Relaxed crystal structures

Er6MgGe2S14 (P3), relaxed in r2SCAN:
{"group": "P3", "cell": {"a": 9.655, "c": 5.902}, "sites": [["Er", "3d", 0.1443, 0.3585, 0], ["Er", "3d", 0.3631, 0.2189, 0.5092], ["Mg", "1a", 0, 0, 0.317], ["Ge", "1b", "1/3", "2/3", 0.4231], ["Ge", "1c", "2/3", "1/3", 0.9332], ["S", "1b", "1/3", "2/3", 0.7965], ["S", "1c", "2/3", "1/3", 0.3055], ["S", "3d", 0.0947, 0.5711, 0.2631], ["S", "3d", 0.104, 0.252, 0.5658], ["S", "3d", 0.2519, 0.1461, 0.0826], ["S", "3d", 0.5219, 0.0949, 0.7721]]}

ZnGa6Ge2S14 (C2), relaxed in r2SCAN:
{"group": "C2", "cell": {"a": 18.576, "b": 5.313, "c": 11.442, "beta": 117.95}, "sites": [["Zn", "2a", 0, 0.0012, 0], ["Ga", "4c", 0.1442, 0.4861, 0.223], ["Ga", "4c", 0.2136, 0.0011, 0.0723], ["Ga", "4c", 0.3652, 0.5, 0.299], ["Ge", "4c", 0.0721, 0.0094, 0.362], ["S", "4c", 0.1076, 0.264, 0.0302], ["S", "4c", 0.2524, 0.7542, 0.2568], ["S", "4c", 0.3885, 0.2471, 0.4692], ["S", "4c", 0.5349, 0.752, 0.6879], ["S", "4c", 0.1743, 0.7425, 0.8894], ["S", "4c", 0.9655, 0.7415, 0.8163], ["S", "4c", 0.8204, 0.2396, 0.6004]]}

La6SnGe2S14 (P3), relaxed in r2SCAN:
{"group": "P3", "cell": {"a": 10.515, "c": 5.845}, "sites": [["La", "3d", 0.1235, 0.3612, 0], ["La", "3d", 0.3589, 0.2365, 0.5116], ["Sn", "1a", 0, 0, 0.2667], ["Ge", "1b", "1/3", "2/3", 0.4154], ["Ge", "1c", "2/3", "1/3", 0.925], ["S", "1b", "1/3", "2/3", 0.7893], ["S", "1c", "2/3", "1/3", 0.2978], ["S", "3d", 0.1117, 0.5918, 0.2658], ["S", "3d", 0.0883, 0.2638, 0.5186], ["S", "3d", 0.2599, 0.1708, 0.0201], ["S", "3d", 0.521, 0.1123, 0.7719]]}

PbY6Ge2S14 (P3), relaxed in r2SCAN:
{"group": "P3", "cell": {"a": 10.049, "c": 5.748}, "sites": [["Y", "3d", 0.1317, 0.3638, 0], ["Y", "3d", 0.3627, 0.2316, 0.5142], ["Pb", "1a", 0, 0, 0.281], ["Ge", "1b", "1/3", "2/3", 0.4175], ["Ge", "1c", "2/3", "1/3", 0.9266], ["S", "1b", "1/3", "2/3", 0.798], ["S", "1c", "2/3", "1/3", 0.3058], ["S", "3d", 0.103, 0.5846, 0.2576], ["S", "3d", 0.1019, 0.2716, 0.545], ["S", "3d", 0.2727, 0.1691, 0.035], ["S", "3d", 0.5195, 0.1035, 0.7626]]}

PbNd6Ge2S14 (P3), relaxed in r2SCAN:
{"group": "P3", "cell": {"a": 10.378, "c": 5.783}, "sites": [["Nd", "3d", 0.1246, 0.3618, 0], ["Nd", "3d", 0.3609, 0.2369, 0.5112], ["Pb", "1a", 0, 0, 0.2679], ["Ge", "1b", "1/3", "2/3", 0.4153], ["Ge", "1c", "2/3", "1/3", 0.9242], ["S", "1b", "1/3", "2/3", 0.7927], ["S", "1c", "2/3", "1/3", 0.3006], ["S", "3d", 0.1095, 0.5907, 0.2614], ["S", "3d", 0.0914, 0.2681, 0.5224], ["S", "3d", 0.2676, 0.1745, 0.019], ["S", "3d", 0.5196, 0.11, 0.7669]]}

Y6Ge2SiS14 (P3), relaxed in r2SCAN:
{"group": "P3", "cell": {"a": 9.893, "c": 5.755}, "sites": [["Y", "3d", 0.1327, 0.3608, 0], ["Y", "3d", 0.3591, 0.2268, 0.5102], ["Ge", "1a", 0, 0, 0.2797], ["Ge", "1b", "1/3", "2/3", 0.4193], ["Si", "1c", "2/3", "1/3", 0.9229], ["S", "1b", "1/3", "2/3", 0.7986], ["S", "1c", "2/3", "1/3", 0.2887], ["S", "3d", 0.0996, 0.5815, 0.2602], ["S", "3d", 0.0983, 0.2622, 0.543], ["S", "3d", 0.2543, 0.1571, 0.0476], ["S", "3d", 0.5243, 0.1079, 0.7722]]}

Er6Ge2SiS14 (P3), relaxed in r2SCAN:
{"group": "P3", "cell": {"a": 9.693, "c": 5.868}, "sites": [["Er", "3d", 0.1423, 0.363, 0], ["Er", "3d", 0.3608, 0.22, 0.5112], ["Ge", "1a", 0, 0, 0.2969], ["Ge", "1b", "1/3", "2/3", 0.4251], ["Si", "1c", "2/3", "1/3", 0.9273], ["S", "1b", "1/3", "2/3", 0.8003], ["S", "1c", "2/3", "1/3", 0.2893], ["S", "3d", 0.0954, 0.5744, 0.2642], ["S", "3d", 0.1068, 0.2637, 0.5688], ["S", "3d", 0.2548, 0.1502, 0.071], ["S", "3d", 0.5266, 0.1036, 0.776]]}

Y6AlGe2S14 (P3), relaxed in r2SCAN:
{"group": "P3", "cell": {"a": 9.727, "c": 11.972}, "sites": [["Y", "3d", 0.1461, 0.3646, 0], ["Y", "3d", 0.148, 0.3675, 0.5083], ["Y", "3d", 0.3602, 0.2182, 0.2571], ["Y", "3d", 0.3666, 0.2265, 0.7553], ["Ge", "1a", 0, 0, 0.1556], ["Al", "1a", 0, 0, 0.663], ["Ge", "1b", "1/3", "2/3", 0.2158], ["Al", "1b", "1/3", "2/3", 0.7149], ["Ge", "1c", "2/3", "1/3", 0.4683], ["Ge", "1c", "2/3", "1/3", 0.9705], ["S", "1b", "1/3", "2/3", 0.4006], ["S", "1b", "1/3", "2/3", 0.9004], ["S", "1c", "2/3", "1/3", 0.6523], ["S", "1c", "2/3", "1/3", 0.1542], ["S", "3d", 0.096, 0.5727, 0.1362], ["S", "3d", 0.0926, 0.5716, 0.6377], ["S", "3d", 0.5225, 0.0968, 0.3901], ["S", "3d", 0.5202, 0.0971, 0.8898], ["S", "3d", 0.1075, 0.2612, 0.2914], ["S", "3d", 0.2538, 0.1484, 0.0397], ["S", "3d", 0.0957, 0.2415, 0.7809], ["S", "3d", 0.2361, 0.1363, 0.5509]]}

Dy6Ge2SiS14 (P3), relaxed in r2SCAN:
{"group": "P3", "cell": {"a": 9.873, "c": 5.731}, "sites": [["Dy", "3d", 0.1333, 0.362, 0], ["Dy", "3d", 0.3578, 0.2267, 0.5128], ["Ge", "1a", 0, 0, 0.2805], ["Si", "1b", "1/3", "2/3", 0.414], ["Ge", "1c", "2/3", "1/3", 0.9299], ["S", "1b", "1/3", "2/3", 0.7822], ["S", "1c", "2/3", "1/3", 0.3092], ["S", "3d", 0.107, 0.5843, 0.2653], ["S", "3d", 0.0966, 0.2594, 0.5409], ["S", "3d", 0.2575, 0.1592, 0.0461], ["S", "3d", 0.5187, 0.0994, 0.7679]]}

Y6Ge2RuS14 (P3), relaxed in r2SCANh:
{"group": "P3", "cell": {"a": 9.616, "c": 6.025}, "sites": [["Y", "3d", 0.1498, 0.357, 0], ["Y", "3d", 0.3603, 0.2105, 0.5044], ["Ru", "1a", 0, 0, 0.3422], ["Ge", "1b", "1/3", "2/3", 0.4221], ["Ge", "1c", "2/3", "1/3", 0.9338], ["S", "1b", "1/3", "2/3", 0.7886], ["S", "1c", "2/3", "1/3", 0.2988], ["S", "3d", 0.0941, 0.5667, 0.2665], ["S", "3d", 0.104, 0.2465, 0.5676], ["S", "3d", 0.2373, 0.1339, 0.0979], ["S", "3d", 0.5256, 0.0935, 0.7798]]}

Sm6Ge2RuS14 (P3), relaxed in r2SCAN:
{"group": "P3", "cell": {"a": 9.996, "c": 5.784}, "sites": [["Sm", "3d", 0.1296, 0.3542, 0], ["Sm", "3d", 0.3558, 0.2258, 0.4928], ["Ru", "1a", 0, 0, 0.2768], ["Ge", "1b", "1/3", "2/3", 0.4115], ["Ge", "1c", "2/3", "1/3", 0.9165], ["S", "1b", "1/3", "2/3", 0.7876], ["S", "1c", "2/3", "1/3", 0.2927], ["S", "3d", 0.1012, 0.5802, 0.2575], ["S", "3d", 0.0873, 0.2426, 0.4998], ["S", "3d", 0.2396, 0.1492, 0.0417], ["S", "3d", 0.5182, 0.1009, 0.7635]]}

La6Ge2RuS14 (P3), relaxed in r2SCANh:
{"group": "P3", "cell": {"a": 10.311, "c": 5.852}, "sites": [["La", "3d", 0.1266, 0.3535, 0], ["La", "3d", 0.3548, 0.2295, 0.4953], ["Ru", "1a", 0, 0, 0.2645], ["Ge", "1b", "1/3", "2/3", 0.4123], ["Ge", "1c", "2/3", "1/3", 0.9171], ["S", "1b", "1/3", "2/3", 0.7836], ["S", "1c", "2/3", "1/3", 0.2882], ["S", "3d", 0.1072, 0.5837, 0.2663], ["S", "3d", 0.0815, 0.2355, 0.4876], ["S", "3d", 0.2348, 0.1494, 0.035], ["S", "3d", 0.5201, 0.1073, 0.771]]}

Sm6Ge2OsS14 (P3), relaxed in r2SCAN:
{"group": "P3", "cell": {"a": 9.988, "c": 5.794}, "sites": [["Sm", "3d", 0.1301, 0.3544, 0], ["Sm", "3d", 0.3557, 0.2249, 0.491], ["Os", "1a", 0, 0, 0.2787], ["Ge", "1b", "1/3", "2/3", 0.4109], ["Ge", "1c", "2/3", "1/3", 0.9159], ["S", "1b", "1/3", "2/3", 0.7865], ["S", "1c", "2/3", "1/3", 0.2917], ["S", "3d", 0.1011, 0.5798, 0.2569], ["S", "3d", 0.0876, 0.2426, 0.4988], ["S", "3d", 0.2383, 0.148, 0.0433], ["S", "3d", 0.5184, 0.1006, 0.7631]]}

Nd6Ge2RuS14 (P3), relaxed in r2SCAN:
{"group": "P3", "cell": {"a": 10.143, "c": 5.805}, "sites": [["Nd", "3d", 0.1278, 0.3541, 0], ["Nd", "3d", 0.3555, 0.2277, 0.4943], ["Ru", "1a", 0, 0, 0.2698], ["Ge", "1b", "1/3", "2/3", 0.4121], ["Ge", "1c", "2/3", "1/3", 0.9172], ["S", "1b", "1/3", "2/3", 0.7869], ["S", "1c", "2/3", "1/3", 0.292], ["S", "3d", 0.1038, 0.5821, 0.2613], ["S", "3d", 0.0845, 0.2399, 0.4928], ["S", "3d", 0.238, 0.15, 0.0372], ["S", "3d", 0.5188, 0.1036, 0.7667]]}

Sm6Ge2RuS14 (P21), relaxed in r2SCAN:
{"group": "P2_1", "cell": {"a": 9.991, "b": 5.792, "c": 19.978, "beta": 119.99}, "sites": [["Sm", "2a", 0.3533, 0, 0.8159], ["Sm", "2a", 0.7734, 0.0053, 0.5726], ["Sm", "2a", 0.8698, 0, 0.8632], ["Sm", "2a", 0.2239, 0.488, 0.928], ["Sm", "2a", 0.13, 0.4913, 0.6382], ["Sm", "2a", 0.6434, 0.491, 0.686], ["Ru", "2a", -0.0016, 0.2753, 0.7501], ["Ge", "2a", 0.6673, 0.4124, 0.9188], ["Ge", "2a", 0.6664, 0.4155, 0.4145], ["S", "2a", 0.6657, 0.7881, 0.9162], ["S", "2a", 0.6677, 0.7914, 0.4169], ["S", "2a", 0.5808, 0.2569, 0.8028], ["S", "2a", 0.5242, 0.261, 0.9637], ["S", "2a", 0.8998, 0.2585, 0.9927], ["S", "2a", 0.5815, 0.2632, 0.2981], ["S", "2a", 0.5157, 0.2613, 0.4554], ["S", "2a", 0.8989, 0.2634, 0.4872], ["S", "2a", 0.2424, 0.4967, 0.7944], ["S", "2a", 0.8422, 0.4967, 0.6281], ["S", "2a", 0.9111, 0.4979, 0.8282], ["S", "2a", 0.1469, 0.0397, 0.8692], ["S", "2a", 0.0886, 0.0399, 0.6758], ["S", "2a", 0.76, 0.0403, 0.7053]]}

Sm6Ge2RuS14 (P3), relaxed in r2SCAN:
{"group": "P3", "cell": {"a": 9.884, "c": 11.922}, "sites": [["Sm", "3d", 0.1421, 0.3582, 0], ["Sm", "3d", 0.1401, 0.3579, 0.5177], ["Sm", "3d", 0.3643, 0.2218, 0.2625], ["Sm", "3d", 0.3495, 0.2116, 0.7565], ["Ru", "1a", 0, 0, 0.1575], ["Ru", "1a", 0, 0, 0.4273], ["Ge", "1b", "1/3", "2/3", 0.2211], ["Ge", "1b", "1/3", "2/3", 0.7209], ["Ge", "1c", "2/3", "1/3", 0.4711], ["Ge", "1c", "2/3", "1/3", 0.9701], ["S", "1b", "1/3", "2/3", 0.4059], ["S", "1b", "1/3", "2/3", 0.9049], ["S", "1c", "2/3", "1/3", 0.1549], ["S", "1c", "2/3", "1/3", 0.6547], ["S", "3d", 0.0987, 0.5745, 0.145], ["S", "3d", 0.0975, 0.5751, 0.6448], ["S", "3d", 0.521, 0.0975, 0.395], ["S", "3d", 0.5265, 0.0983, 0.8946], ["S", "3d", 0.2392, 0.1402, 0.046], ["S", "3d", 0.0879, 0.2207, 0.2948], ["S", "3d", 0.2485, 0.1518, 0.5293], ["S", "3d", 0.1041, 0.2605, 0.7806]]}
